Relaxed structures: P63/mmc Mg(0001) on R-3m Sb2Te3(0001)

13 cells of Mg(0001) on 7 of Sb2Te3(0001), with [2-750] along [41-50]; the film is strained by +0.0% and +0.0% in the plane and +0.1% along its normal. The learned potential PET-MAD placed the film on the substrate, for up to three pairs of terminations. DFT then relaxed up to 6 Å on each side of the interface, with the rest of the substrate held and the rest of the film rigid, and the same atoms of each slab alone.

The interface (Mg65Sb42Te63), relaxed in r2SCAN+rVV10:
170
Lattice="-2.141 11.1251 0 -8.5641 -7.4168 0 0 0 56" pbc="T T F"
Te -6.418 -3.708 7.473
Te -8.559 0 7.473
Te -4.277 0 7.473
Te -10.7 3.709 7.473
Te -6.418 3.709 7.473
Te -2.136 3.709 7.473
Te -4.277 7.417 7.473
Sb -8.56 -2.469 9.165
Sb -4.278 -2.469 9.165
Sb -6.419 1.239 9.165
Sb -2.137 1.239 9.165
Sb -8.56 4.948 9.165
Sb -4.278 4.948 9.165
Sb -2.137 8.656 9.165
Te -8.562 -4.942 11.137
Te -6.421 -1.234 11.137
Te -2.139 -1.234 11.137
Te -8.562 2.474 11.137
Te -4.28 2.474 11.137
Te -6.421 6.183 11.137
Te -2.139 6.183 11.137
Sb -6.423 -3.708 13.104
Sb -8.564 0 13.104
Sb -4.282 0 13.104
Sb 0 0 13.104
Sb -6.423 3.708 13.104
Sb -2.141 3.708 13.104
Sb -4.282 7.417 13.104
Te -8.564 -2.472 14.805
Te -4.282 -2.472 14.805
Te -6.423 1.236 14.805
Te -2.141 1.236 14.805
Te -8.564 4.944 14.805
Te -4.282 4.944 14.805
Te -2.141 8.653 14.805
Te -8.564 -4.945 17.834
Te -6.423 -1.236 17.834
Te -2.141 -1.236 17.834
Te -8.564 2.472 17.834
Te -4.282 2.472 17.834
Te -6.423 6.181 17.834
Te -2.141 6.181 17.834
Sb -6.423 -3.708 19.535
Sb -8.564 0 19.535
Sb -4.282 0 19.535
Sb 0 0 19.535
Sb -6.423 3.708 19.535
Sb -2.141 3.708 19.535
Sb -4.282 7.417 19.535
Te -8.564 -2.472 21.509
Te -4.282 -2.472 21.509
Te -6.423 1.236 21.509
Te -2.141 1.236 21.509
Te -8.564 4.944 21.509
Te -4.282 4.944 21.509
Te -2.141 8.653 21.509
Sb -8.564 -4.945 23.483
Sb -6.423 -1.236 23.483
Sb -2.141 -1.236 23.483
Sb -8.564 2.472 23.483
Sb -4.282 2.472 23.483
Sb -6.423 6.181 23.483
Sb -2.141 6.181 23.483
Te -6.423 -3.708 25.184
Te -8.564 0 25.184
Te -4.282 0 25.184
Te 0 0 25.184
Te -6.423 3.708 25.184
Te -2.141 3.708 25.184
Te -4.282 7.417 25.184
Te -8.564 -2.472 28.213
Te -4.282 -2.472 28.213
Te -6.423 1.236 28.213
Te -2.141 1.236 28.213
Te -8.564 4.944 28.213
Te -4.282 4.944 28.213
Te -2.141 8.653 28.213
Sb -8.564 -4.945 29.914
Sb -6.423 -1.236 29.914
Sb -2.141 -1.236 29.914
Sb -8.564 2.472 29.914
Sb -4.282 2.472 29.914
Sb -6.423 6.181 29.914
Sb -2.141 6.181 29.914
Te -6.428 -3.699 31.9
Te -8.565 -0.009 31.927
Te -4.274 -0.007 31.91
Te -0.011 0.004 31.921
Te -6.429 3.706 31.921
Te -2.145 3.712 31.931
Te -4.297 7.399 31.908
Sb -4.285 -2.483 33.755
Sb -8.552 -2.445 33.835
Sb -6.381 1.249 33.846
Sb -8.588 4.974 33.829
Sb -2.15 8.624 33.833
Sb -2.129 1.219 33.865
Sb -4.313 4.936 33.86
Te -8.572 2.487 35.493
Te -8.608 -4.919 35.725
Te -6.401 -1.229 35.698
Te -2.198 -1.236 35.671
Te -6.443 6.232 35.721
Te -2.153 6.157 35.684
Te -4.265 2.523 35.798
Mg -6.049 -3.338 38.093
Mg -4.252 -0.72 38.093
Mg -3.741 4.677 38.15
Mg -5.031 7.546 38.142
Mg -9.198 -3.023 38.176
Mg -2.411 1.835 38.177
Mg -7.826 -5.912 38.348
Mg -7.424 -0.449 38.323
Mg -5.608 2.094 38.343
Mg -6.865 4.917 38.313
Mg -3.219 10.121 38.343
Mg -8.694 2.39 38.38
Mg -1.944 7.283 38.36
Mg -4.423 -2.541 40.746
Mg -6.209 -5.097 40.844
Mg -7.545 -2.285 40.806
Mg -2.628 0.035 40.815
Mg -5.735 0.291 40.846
Mg -0.798 2.586 40.83
Mg -3.92 2.886 40.828
Mg -2.102 5.43 40.836
Mg -5.22 5.739 40.806
Mg -8.858 0.59 40.903
Mg -7.049 3.168 40.898
Mg -10.177 3.448 40.908
Mg -3.444 8.302 40.865
Mg -7.87 -5.872 43.441
Mg -6.059 -3.304 43.441
Mg -9.188 -3.019 43.441
Mg -4.247 -0.737 43.441
Mg -7.376 -0.452 43.441
Mg -2.435 1.83 43.441
Mg -5.564 2.116 43.441
Mg -8.694 2.401 43.441
Mg -3.753 4.683 43.441
Mg -6.882 4.968 43.441
Mg -1.941 7.25 43.441
Mg -5.07 7.536 43.441
Mg -3.259 10.103 43.441
Mg -6.222 -5.112 46.038
Mg -4.41 -2.544 46.038
Mg -7.539 -2.259 46.038
Mg -2.598 0.023 46.038
Mg -5.728 0.308 46.038
Mg -8.857 0.593 46.038
Mg -0.787 2.59 46.038
Mg -3.916 2.876 46.038
Mg -7.045 3.161 46.038
Mg -10.174 3.446 46.038
Mg -2.104 5.443 46.038
Mg -5.234 5.728 46.038
Mg -3.422 8.295 46.038
Mg -7.869 -5.871 48.655
Mg -6.058 -3.304 48.655
Mg -9.187 -3.018 48.655
Mg -4.246 -0.736 48.655
Mg -7.375 -0.451 48.655
Mg -2.434 1.831 48.655
Mg -5.564 2.116 48.655
Mg -8.693 2.401 48.655
Mg -3.752 4.684 48.655
Mg -6.881 4.969 48.655
Mg -1.94 7.251 48.655
Mg -5.069 7.536 48.655
Mg -3.258 10.103 48.655

The strained slab of P63/mmc Mg(0001) alone (Mg65), relaxed in r2SCAN+rVV10:
65
Lattice="-2.141 11.1251 0 -8.5641 -7.4168 0 0 0 24" pbc="T T F"
Mg -7.876 -5.878 6.789
Mg -6.064 -3.311 6.79
Mg -9.193 -3.025 6.788
Mg -4.25 -0.746 6.788
Mg -7.378 -0.458 6.788
Mg -2.441 1.826 6.789
Mg -5.574 2.106 6.788
Mg -8.701 2.394 6.787
Mg -3.759 4.674 6.788
Mg -6.887 4.961 6.789
Mg -1.946 7.245 6.788
Mg -5.077 7.527 6.789
Mg -3.265 10.098 6.789
Mg -6.23 -5.118 9.406
Mg -4.415 -2.549 9.406
Mg -7.546 -2.265 9.405
Mg -2.605 0.019 9.406
Mg -5.734 0.301 9.406
Mg -8.862 0.588 9.405
Mg -0.794 2.586 9.405
Mg -3.924 2.87 9.405
Mg -7.053 3.155 9.406
Mg -10.182 3.439 9.405
Mg -2.11 5.437 9.406
Mg -5.242 5.722 9.406
Mg -3.429 8.291 9.406
Mg -7.878 -5.881 11.999
Mg -6.066 -3.314 11.999
Mg -9.195 -3.029 11.999
Mg -4.254 -0.747 11.999
Mg -7.383 -0.461 11.999
Mg -2.443 1.821 11.999
Mg -5.572 2.106 11.999
Mg -8.701 2.391 11.999
Mg -3.76 4.673 11.999
Mg -6.889 4.959 11.999
Mg -1.949 7.241 11.999
Mg -5.078 7.526 11.999
Mg -3.266 10.093 11.999
Mg -6.229 -5.121 14.596
Mg -4.417 -2.554 14.596
Mg -7.547 -2.269 14.596
Mg -2.606 0.013 14.596
Mg -5.735 0.298 14.596
Mg -8.864 0.584 14.596
Mg -0.794 2.581 14.596
Mg -3.923 2.866 14.596
Mg -7.053 3.151 14.596
Mg -10.182 3.436 14.596
Mg -2.112 5.433 14.596
Mg -5.241 5.718 14.596
Mg -3.429 8.286 14.596
Mg -7.877 -5.881 17.213
Mg -6.065 -3.313 17.213
Mg -9.194 -3.028 17.213
Mg -4.253 -0.746 17.213
Mg -7.383 -0.461 17.213
Mg -2.442 1.821 17.213
Mg -5.571 2.107 17.213
Mg -8.7 2.392 17.213
Mg -3.759 4.674 17.213
Mg -6.889 4.959 17.213
Mg -1.948 7.241 17.213
Mg -5.077 7.527 17.213
Mg -3.265 10.094 17.213
